Relaxed structures: P63/mmc Zr(10-11) on I-42d CuAlS2(101)

5 cells of Zr(10-11) on 3 of CuAlS2(101), with [4-51-3] along [1-3-1]; the film is strained by −0.1% and −2.2% in the plane and +1.1% along its normal. The learned potential PET-MAD placed the film on the substrate, for up to three pairs of terminations. DFT then relaxed up to 6 Å on each side of the interface, with the rest of the substrate held and the rest of the film rigid, and the same atoms of each slab alone.

The interface (Al24Cu24S48Zr50), relaxed in r2SCAN+rVV10:
146
Lattice="7.9158 5.8518 0 -7.9158 5.8518 0 0 0 43.2" pbc="T T F"
S 1.328 1.626 6.824
S -1.311 7.478 6.824
S 3.966 7.478 6.824
S -3.97 5.178 7.756
S 1.307 5.178 7.756
S 6.584 5.178 7.756
Al -3.052 3.203 7.982
Al 2.225 3.203 7.982
Al -0.414 9.055 7.982
Al 0.011 0.973 8.462
Al -2.628 6.825 8.462
Al 2.65 6.825 8.462
S -1.227 2.791 9.165
S -3.866 8.643 9.165
S 1.412 8.643 9.165
Cu -5.121 4.574 9.624
Cu 0.156 4.574 9.624
Cu 5.434 4.574 9.624
S -6.626 6.269 10.278
S -1.349 6.269 10.278
S 3.929 6.269 10.278
Cu -2.68 2.208 10.828
Cu 2.597 2.208 10.828
Cu -0.042 8.059 10.828
S -3.945 4.004 11.505
S 1.332 4.004 11.505
S -1.307 9.855 11.505
Al -2.639 5.755 12.052
Al 2.639 5.755 12.052
Al 0 11.607 12.052
S -1.285 1.663 12.641
S -3.923 7.515 12.641
S 1.354 7.515 12.641
Al 0 3.424 13.23
Al -2.639 9.276 13.23
Al 2.639 9.276 13.23
S -6.597 5.169 13.788
S -1.319 5.169 13.788
S 3.958 5.169 13.788
Cu -5.277 6.945 14.408
Cu 0 6.945 14.408
Cu 5.277 6.945 14.408
S 1.285 2.853 14.996
S -1.354 8.705 14.996
S 3.923 8.705 14.996
Cu -2.639 4.614 15.585
Cu 2.639 4.614 15.585
Cu 0 10.466 15.585
S -3.958 6.39 16.205
S 1.319 6.39 16.205
S 6.597 6.39 16.205
Al 0 2.283 16.763
Al -2.639 8.134 16.763
Al 2.639 8.134 16.763
S -1.285 4.043 17.351
S 3.993 4.043 17.351
S 1.354 9.895 17.351
Al -5.277 5.803 17.94
Al 0 5.803 17.94
Al 5.277 5.803 17.94
S 1.319 1.696 18.498
S -1.319 7.548 18.498
S 3.958 7.548 18.498
Cu -2.639 3.472 19.118
Cu 2.639 3.472 19.118
Cu 0 9.324 19.118
S -3.989 5.221 19.72
S 1.296 5.227 19.683
S 6.592 5.28 19.655
Cu -2.617 6.986 20.307
Cu 2.663 6.968 20.308
Cu 0.068 1.148 20.364
S -1.33 2.896 20.938
S 1.324 8.734 20.898
S -3.942 8.754 20.905
Al 0.012 4.652 21.438
Al 5.213 4.735 21.352
Al -5.307 4.654 21.472
S -1.291 6.384 22.088
S 3.901 6.391 22.149
S -6.447 6.468 22.142
Al -2.726 2.32 22.631
Al -0.111 8.27 22.586
Al 2.889 2.295 22.828
S -1.164 10.205 22.881
S 1.494 4.131 23.094
S -4.064 4.036 23.279
Cu -2.354 5.377 24.109
Cu -6.955 5.688 24.353
S -1.622 1.958 24.543
Cu 0.771 2.471 24.524
Cu 3.268 5.376 24.527
S -3.423 7.876 24.462
S 0.689 8.168 24.7
Cu 0.099 5.111 24.761
Cu 6.1 5.311 24.785
Zr -4.905 3.758 25.937
Zr -5.005 6.788 26.164
Zr -1.53 6.914 26.199
Zr -0.148 1.029 26.536
Zr -1.574 3.874 26.489
Zr 1.742 6.774 26.515
Zr 4.642 6.918 26.463
Zr 4.623 3.817 26.573
Zr -0.101 9.789 26.6
Zr 1.57 3.794 26.791
Zr -3.24 5.603 28.562
Zr -6.351 5.574 28.766
Zr -0.078 5.645 28.772
Zr 3.115 5.558 28.885
Zr 6.266 5.609 28.857
Zr 3.135 2.392 29.003
Zr -3.251 2.571 29.031
Zr -1.635 8.343 29.004
Zr 1.59 8.407 28.983
Zr -0.069 2.525 29.122
Zr -4.804 4.239 31.22
Zr -1.638 4.239 31.22
Zr 1.529 4.239 31.22
Zr 4.695 4.239 31.22
Zr -0.054 10.091 31.22
Zr -6.382 6.965 31.59
Zr -3.216 6.965 31.59
Zr -0.05 6.965 31.59
Zr 3.117 6.965 31.59
Zr 6.283 6.965 31.59
Zr -3.219 2.917 33.687
Zr -0.052 2.917 33.687
Zr 3.114 2.917 33.687
Zr -1.636 8.769 33.687
Zr 1.531 8.769 33.687
Zr -4.789 5.643 34.146
Zr -1.623 5.643 34.146
Zr 1.544 5.643 34.146
Zr 4.71 5.643 34.146
Zr -0.039 11.495 34.146
Zr -1.642 1.715 36.099
Zr 1.524 1.715 36.099
Zr -3.225 7.567 36.099
Zr -0.059 7.567 36.099
Zr 3.108 7.567 36.099
Zr -3.214 4.365 36.423
Zr -0.048 4.365 36.423
Zr 3.119 4.365 36.423
Zr -1.631 10.217 36.423
Zr 1.535 10.217 36.423

The strained slab of P63/mmc Zr(10-11) alone (Zr50), relaxed in r2SCAN+rVV10:
50
Lattice="7.9158 5.8518 0 -7.9158 5.8518 0 0 0 23.04" pbc="T T F"
Zr -0.052 0.993 6.451
Zr -4.802 6.848 6.453
Zr -1.636 6.846 6.452
Zr 1.531 6.846 6.452
Zr 4.697 6.848 6.453
Zr -4.798 3.686 6.807
Zr -1.631 3.685 6.807
Zr 1.535 3.685 6.808
Zr 4.702 3.686 6.806
Zr -0.048 9.536 6.808
Zr -6.383 5.598 8.818
Zr -3.218 5.598 8.818
Zr -0.051 5.597 8.818
Zr 3.115 5.598 8.818
Zr 6.281 5.598 8.818
Zr -3.213 2.475 9.18
Zr -0.047 2.473 9.18
Zr 3.12 2.474 9.18
Zr -1.63 8.325 9.18
Zr 1.537 8.325 9.18
Zr -4.799 4.226 11.335
Zr -1.632 4.226 11.335
Zr 1.534 4.226 11.335
Zr 4.7 4.226 11.335
Zr -0.049 10.078 11.335
Zr -6.377 6.952 11.705
Zr -3.211 6.952 11.705
Zr -0.044 6.952 11.705
Zr 3.122 6.952 11.705
Zr 6.288 6.952 11.705
Zr -3.213 2.905 13.802
Zr -0.047 2.905 13.802
Zr 3.119 2.905 13.802
Zr -1.63 8.757 13.802
Zr 1.536 8.757 13.802
Zr -4.784 5.631 14.261
Zr -1.617 5.631 14.261
Zr 1.549 5.631 14.261
Zr 4.715 5.631 14.261
Zr -0.034 11.482 14.261
Zr -1.636 1.702 16.213
Zr 1.53 1.702 16.213
Zr -3.22 7.554 16.213
Zr -0.053 7.554 16.213
Zr 3.113 7.554 16.213
Zr -3.209 4.352 16.538
Zr -0.042 4.352 16.538
Zr 3.124 4.352 16.538
Zr -1.626 10.204 16.538
Zr 1.541 10.204 16.538

The interface (Al24Cu24S48Zr50), relaxed in r2SCAN+rVV10:
146
Lattice="7.9158 5.8518 0 -7.9158 5.8518 0 0 0 43.2" pbc="T T F"
S -1.652 3.98 6.777
S 3.625 3.98 6.777
S 0.986 9.832 6.777
Cu -0.097 2.683 7.386
Cu -2.736 8.535 7.386
Cu 2.542 8.535 7.386
Cu -5.603 5.254 8.015
Cu -0.326 5.254 8.015
Cu 4.951 5.254 8.015
S 1.429 1.525 8.315
S -1.209 7.377 8.315
S 4.068 7.377 8.315
Al -2.554 3.387 8.719
Al 2.724 3.387 8.719
Al 0.085 9.239 8.719
S -3.888 5.112 9.433
S 1.389 5.112 9.433
S 6.666 5.112 9.433
Al -0.009 1.062 10.014
Al -2.648 6.914 10.014
Al 2.629 6.914 10.014
S -1.331 2.801 10.572
S -3.969 8.653 10.572
S 1.308 8.653 10.572
Cu -5.279 4.571 11.176
Cu -0.001 4.571 11.176
Cu 5.276 4.571 11.176
S -6.631 6.326 11.771
S -1.354 6.326 11.771
S 3.923 6.326 11.771
Cu -2.639 2.234 12.359
Cu 2.639 2.234 12.359
Cu 0 8.086 12.359
S -3.958 4.01 12.979
S 1.319 4.01 12.979
S -1.319 9.862 12.979
Al -2.639 5.755 13.537
Al 2.639 5.755 13.537
Al 0 11.607 13.537
S -1.285 1.663 14.126
S -3.923 7.515 14.126
S 1.354 7.515 14.126
Al 0 3.424 14.714
Al -2.639 9.276 14.714
Al 2.639 9.276 14.714
S -6.597 5.169 15.272
S -1.319 5.169 15.272
S 3.958 5.169 15.272
Cu -5.277 6.945 15.892
Cu 0 6.945 15.892
Cu 5.277 6.945 15.892
S 1.285 2.853 16.481
S -1.354 8.705 16.481
S 3.923 8.705 16.481
Cu -2.639 4.614 17.07
Cu 2.639 4.614 17.07
Cu 0 10.466 17.07
S -3.958 6.39 17.689
S 1.319 6.39 17.689
S 6.597 6.39 17.689
Al 0 2.283 18.247
Al -2.639 8.134 18.247
Al 2.639 8.134 18.247
S -1.285 4.043 18.836
S 3.993 4.043 18.836
S 1.354 9.895 18.836
Al -5.292 5.811 19.406
Al 0.016 5.794 19.437
Al 5.293 5.801 19.448
S -1.288 7.568 19.948
S 1.292 1.673 20.018
S 3.914 7.505 20.018
Cu 2.574 3.48 20.531
Cu -2.695 3.453 20.552
Cu 0 9.343 20.597
S -4.016 5.237 21.155
S 1.267 5.206 21.239
S 6.61 5.265 21.225
Cu -2.735 7.05 21.626
Cu 2.595 6.989 21.874
Cu 0.114 1.129 21.951
S -1.385 2.83 22.319
S 3.942 2.975 22.307
S 1.324 8.819 22.382
Al -0.195 4.641 22.89
Al -5.299 4.721 22.953
Al 5.289 4.658 22.952
S -1.315 6.544 23.321
S 3.947 6.354 23.661
S -6.415 6.501 23.811
Al -2.471 2.231 24.244
Al 0.352 7.861 24.222
Al -4.574 8.029 24.325
S -3.698 4.326 24.521
S -1.387 10.031 24.812
S 0.383 4.295 25.059
Zr -1.727 5.923 25.917
Zr 0.069 0.214 26.198
Zr 4.897 6.084 26.237
Zr -4.77 6.082 26.344
Zr 1.715 6.166 26.363
Zr -2.946 8.717 26.628
Zr -1.229 2.881 26.746
Zr 3.465 8.825 26.66
Zr 1.884 3 26.816
Zr 0.283 8.855 26.828
Zr -2.925 4.789 28.701
Zr 0.295 4.846 28.828
Zr 3.423 4.849 28.765
Zr -6.044 4.856 28.792
Zr -1.329 10.626 28.811
Zr -1.307 7.476 29.065
Zr 5.059 7.503 29.135
Zr 0.326 1.674 29.159
Zr -4.427 7.548 29.184
Zr 1.899 7.577 29.178
Zr -4.456 3.479 31.267
Zr -1.289 3.479 31.267
Zr 1.877 3.479 31.267
Zr -2.872 9.331 31.267
Zr 0.294 9.331 31.267
Zr -6.034 6.205 31.637
Zr -2.867 6.205 31.637
Zr 0.299 6.205 31.637
Zr 3.465 6.205 31.637
Zr 6.632 6.205 31.637
Zr -2.87 2.158 33.734
Zr 0.296 2.158 33.734
Zr -4.454 8.01 33.734
Zr -1.287 8.01 33.734
Zr 1.879 8.01 33.734
Zr -4.441 4.884 34.193
Zr -1.274 4.884 34.193
Zr 1.892 4.884 34.193
Zr 5.058 4.884 34.193
Zr 0.309 10.736 34.193
Zr -1.293 0.955 36.146
Zr -6.043 6.807 36.146
Zr -2.876 6.807 36.146
Zr 0.29 6.807 36.146
Zr 3.456 6.807 36.146
Zr -2.866 3.605 36.47
Zr 0.301 3.605 36.47
Zr 3.467 3.605 36.47
Zr -1.282 9.457 36.47
Zr 1.884 9.457 36.47
